Relaxed structures: P6/mmm YSi2(10-10) on Fm-3m TaN(100)

5 cells of YSi2(10-10) on 8 of TaN(100), with [2-423] along [001]; the film is strained by −1.3% and −3.5% in the plane and +3.5% along its normal. The learned potential PET-MAD placed the film on the substrate, for up to three pairs of terminations. DFT then relaxed up to 6 Å on each side of the interface, with the rest of the substrate held and the rest of the film rigid, and the same atoms of each slab alone.

The interface (48 N, 40 Si, 48 Ta and 20 Y atoms), relaxed in r2SCAN+rVV10:
156
Lattice="6.2063 6.2063 0 -6.2063 6.2063 0 0 0 40.32" pbc="T T F"
N -0.277 3.003 6.782
N 2.826 3.003 6.782
N -3.381 6.106 6.782
N -0.277 6.106 6.782
N 2.826 6.106 6.782
N 5.929 6.106 6.782
N -0.277 9.209 6.782
N 2.826 9.209 6.782
Ta 1.272 1.448 7.143
Ta -1.831 4.551 7.143
Ta 1.272 4.551 7.143
Ta 4.376 4.551 7.143
Ta -1.831 7.654 7.143
Ta 1.272 7.654 7.143
Ta 4.376 7.654 7.143
Ta 1.272 10.757 7.143
Ta -0.238 3.025 9.068
Ta 2.865 3.025 9.068
Ta -3.341 6.128 9.068
Ta -0.238 6.128 9.068
Ta 2.865 6.128 9.068
Ta 5.969 6.128 9.068
Ta -0.238 9.231 9.068
Ta 2.865 9.231 9.068
N 1.314 1.476 9.319
N -1.789 4.58 9.319
N 1.314 4.58 9.319
N 4.418 4.579 9.319
N -1.789 7.683 9.319
N 1.314 7.683 9.319
N 4.418 7.683 9.319
N 1.314 10.786 9.319
N -0.301 3.011 11.323
N 2.802 3.011 11.323
N -3.404 6.114 11.323
N -0.301 6.114 11.323
N 2.802 6.114 11.323
N 5.905 6.114 11.323
N -0.301 9.217 11.323
N 2.802 9.217 11.323
Ta 1.259 1.462 11.534
Ta -1.844 4.565 11.534
Ta 1.259 4.565 11.534
Ta 4.362 4.565 11.534
Ta -1.844 7.668 11.534
Ta 1.259 7.668 11.534
Ta 4.362 7.668 11.534
Ta 1.259 10.771 11.534
Ta 5.932 6.338 13.55
N 1.476 1.495 13.624
Ta -0.323 2.859 13.578
Ta 2.841 3.194 13.634
N 1.054 4.57 13.606
Ta 2.835 5.935 13.573
Ta -3.208 6.109 13.551
Ta -0.492 6.117 13.559
N 1.29 7.442 13.644
Ta -0.081 9.191 13.585
Ta 2.665 9.246 13.564
N -1.587 10.773 13.592
N 4.149 7.657 13.701
N -1.84 7.867 13.686
N 1.233 10.986 13.656
N -1.859 4.395 13.761
Ta 1.103 1.508 15.729
N -0.312 3.194 15.74
Ta 1.39 4.526 15.726
Ta 4.32 4.57 15.685
N -3.537 6.151 15.701
N -0.179 6.088 15.773
N 5.919 6.065 15.772
N 2.819 6.158 15.823
Ta 1.247 7.793 15.755
N -0.348 9.226 15.818
N 2.912 9.207 15.762
Ta 1.291 10.672 15.796
N 2.838 2.943 15.907
Ta -1.852 7.565 15.859
Ta 4.466 7.704 15.875
Ta -1.882 4.666 15.964
N 1.261 1.443 17.817
N 1.325 4.472 17.817
N 4.372 4.58 17.805
N 1.137 10.897 17.837
Ta -0.312 2.919 17.943
Ta -3.338 6.168 17.927
N 4.189 7.483 17.934
N 1.257 7.659 17.873
Ta -0.329 6.209 17.988
N -1.665 7.845 17.955
Ta 2.788 9.155 17.993
N -1.82 4.545 18.229
Ta 2.927 2.953 18.31
Ta 2.738 5.961 18.492
Ta 5.8 6.185 18.459
Ta -0.224 9.38 18.547
Si 4.336 4.54 20.142
Si -3.588 7.28 20.247
Si -0.187 1.861 20.312
Si 0.804 5.984 20.336
Si 1.722 9.391 20.359
Y -1.838 4.567 20.645
Y 3.167 7.06 21.628
Y 1.879 3.398 21.664
Y -5.565 5.724 21.697
Y -0.602 8.284 21.674
Si -2.992 6.939 22.48
Si -0.666 2.183 22.559
Si 4.364 4.56 22.602
Si 0.558 5.829 22.619
Si 2.003 9.507 22.644
Si -0.047 3.981 23.88
Si -3.6 5.179 23.883
Si 5.015 6.456 23.877
Si 1.286 7.659 23.91
Si -2.487 8.856 23.862
Y 1.275 1.464 25.127
Y -2.432 2.706 25.148
Y 2.528 5.181 25.106
Y 0.031 10.153 25.119
Y -1.214 6.434 25.15
Si 0.038 3.95 26.254
Si -3.686 5.192 26.254
Si 5.003 6.433 26.254
Si 1.279 7.674 26.254
Si -2.445 8.915 26.254
Si -0.583 2.088 27.522
Si 4.382 4.571 27.522
Si 0.658 5.812 27.522
Si -3.066 7.053 27.522
Si 1.899 9.536 27.522
Y 1.899 3.329 28.632
Y -1.825 4.571 28.632
Y -5.548 5.812 28.632
Y 3.14 7.053 28.632
Y -0.583 8.294 28.632
Si -0.581 2.085 29.852
Si 4.384 4.567 29.852
Si 0.66 5.808 29.852
Si -3.063 7.05 29.852
Si 1.902 9.532 29.852
Si 0.034 3.948 31.122
Si -3.689 5.189 31.122
Si 4.999 6.43 31.122
Si 1.276 7.672 31.122
Si -2.448 8.913 31.122
Y 1.278 1.464 32.296
Y -2.446 2.705 32.296
Y 2.52 5.187 32.296
Y -1.204 6.429 32.296
Y 0.037 10.152 32.296
Si 0.035 3.942 33.411
Si -3.689 5.183 33.411
Si 5 6.425 33.411
Si 1.276 7.666 33.411
Si -2.447 8.907 33.411

The strained slab of P6/mmm YSi2(10-10) alone (40 Si and 20 Y atoms), relaxed in r2SCAN+rVV10:
60
Lattice="6.2063 6.2063 0 -6.2063 6.2063 0 0 0 26.88" pbc="T T F"
Si -0.578 2.104 6.946
Si 4.387 4.587 6.946
Si 0.663 5.828 6.946
Si -3.061 7.069 6.946
Si 1.905 9.552 6.946
Y 1.904 3.346 8.075
Y -1.82 4.587 8.075
Y -5.543 5.829 8.075
Y 3.145 7.07 8.075
Y -0.578 8.311 8.075
Si -0.579 2.106 9.215
Si 4.386 4.588 9.215
Si 0.662 5.83 9.215
Si -3.062 7.071 9.215
Si 1.903 9.553 9.215
Si 0.045 3.967 10.475
Si -3.679 5.208 10.475
Si 5.01 6.449 10.475
Si 1.286 7.69 10.475
Si -2.438 8.932 10.475
Y 1.287 1.485 11.679
Y -2.437 2.726 11.679
Y 2.528 5.208 11.679
Y -1.195 6.45 11.679
Y 0.046 10.174 11.679
Si 0.046 3.967 12.805
Si -3.678 5.209 12.805
Si 5.011 6.45 12.805
Si 1.287 7.691 12.805
Si -2.437 8.932 12.805
Si -0.575 2.105 14.073
Si 4.389 4.588 14.073
Si 0.666 5.829 14.073
Si -3.058 7.07 14.073
Si 1.907 9.553 14.073
Y 1.907 3.346 15.183
Y -1.817 4.588 15.183
Y -5.541 5.829 15.183
Y 3.148 7.07 15.183
Y -0.576 8.311 15.183
Si -0.573 2.102 16.402
Si 4.392 4.584 16.402
Si 0.668 5.825 16.402
Si -3.056 7.067 16.402
Si 1.909 9.549 16.402
Si 0.042 3.965 17.673
Si -3.682 5.206 17.673
Si 5.007 6.447 17.673
Si 1.283 7.689 17.673
Si -2.44 8.93 17.673
Y 1.286 1.481 18.847
Y -2.438 2.722 18.847
Y 2.527 5.204 18.847
Y -1.196 6.446 18.847
Y 0.045 10.169 18.847
Si 0.043 3.959 19.962
Si -3.681 5.2 19.962
Si 5.008 6.442 19.962
Si 1.284 7.683 19.962
Si -2.44 8.924 19.962
